Relaxed structures: LaAuSi

One point defect at a time was put into LaAuSi: Si vacancy; La interstitial. The perfect cell has 24 atoms. Its lattice was held, and the atoms relaxed.

LaAuSi (P63/mmc), relaxed in PBEsol:
{"group": "P6_3/mmc", "cell": {"a": 4.333, "c": 8.35}, "sites": [["Au", "2c", "1/3", "2/3", 0.25], ["La", "2a", 0, 0, 0], ["Si", "2d", "1/3", "2/3", 0.75]]}

A neutral Si vacancy in LaAuSi (P63/mmc), 24-atom cell, relaxed in r2SCAN:
{"group": "P-6m2", "cell": {"a": 8.73, "c": 8.515}, "sites": [["Au", "1a", 0, 0, 0], ["Au", "1d", "1/3", "2/3", 0.5], ["Au", "3j", 0.5064, 0.0128, 0], ["Au", "3k", 0.3325, 0.1662, 0.5], ["La", "2i", "2/3", "1/3", 0.2581], ["La", "6n", 0.1663, 0.3326, 0.2469], ["Si", "1b", 0, 0, 0.5], ["Si", "3j", 0.3273, 0.1637, 0], ["Si", "3k", 0.003, 0.5015, 0.5]]}

A neutral Si vacancy in LaAuSi (P63/mmc), 24-atom cell, relaxed in PBEsol:
{"group": "P-6m2", "cell": {"a": 8.666, "c": 8.35}, "sites": [["Au", "1a", 0, 0, 0], ["Au", "1f", "2/3", "1/3", 0.5], ["Au", "3j", 0.5003, 0.0007, 0], ["Au", "3k", 0.1715, 0.3431, 0.5], ["La", "2h", "1/3", "2/3", 0.2438], ["La", "6n", 0.3338, 0.1669, 0.2532], ["Si", "1e", "2/3", "1/3", 0], ["Si", "3j", 0.1654, 0.3308, 0], ["Si", "3k", 0.5029, 0.0057, 0.5]]}

A neutral La interstitial in LaAuSi (P63/mmc), 24-atom cell, relaxed in r2SCAN:
{"group": "P3m1", "cell": {"a": 8.73, "c": 8.515}, "sites": [["Au", "1b", "1/3", "2/3", 0.2462], ["Au", "1c", "2/3", "1/3", 0.8587], ["Au", "3d", 0.1624, 0.3249, 0.7547], ["Au", "3d", 0.3431, 0.1716, 0.2514], ["La", "1a", 0, 0, 0.4939], ["La", "1a", 0, 0, 0.9941], ["La", "1c", "2/3", "1/3", 0.5117], ["La", "3d", 0.0255, 0.5127, 0.0025], ["La", "3d", 0.0526, 0.5263, 0.5018], ["Si", "1b", "1/3", "2/3", 0.7604], ["Si", "1c", "2/3", "1/3", 0.1664], ["Si", "3d", 0.1616, 0.3233, 0.2431], ["Si", "3d", 0.3417, 0.1708, 0.736]]}

A neutral La interstitial in LaAuSi (P63/mmc), 24-atom cell, relaxed in PBEsol:
{"group": "P3m1", "cell": {"a": 8.666, "c": 8.35}, "sites": [["Au", "1a", 0, 0, 0.1513], ["Au", "1c", "2/3", "1/3", 0.7521], ["Au", "3d", 0.0088, 0.5044, 0.2427], ["Au", "3d", 0.1617, 0.3234, 0.7497], ["La", "1a", 0, 0, 0.5017], ["La", "1b", "1/3", "2/3", 0.0053], ["La", "1b", "1/3", "2/3", 0.5053], ["La", "3d", 0.3583, 0.1792, 0.996], ["La", "3d", 0.3845, 0.1922, 0.4931], ["Si", "1a", 0, 0, 0.8444], ["Si", "1c", "2/3", "1/3", 0.234], ["Si", "3d", 0.0095, 0.5048, 0.7542], ["Si", "3d", 0.1619, 0.3237, 0.2663]]}
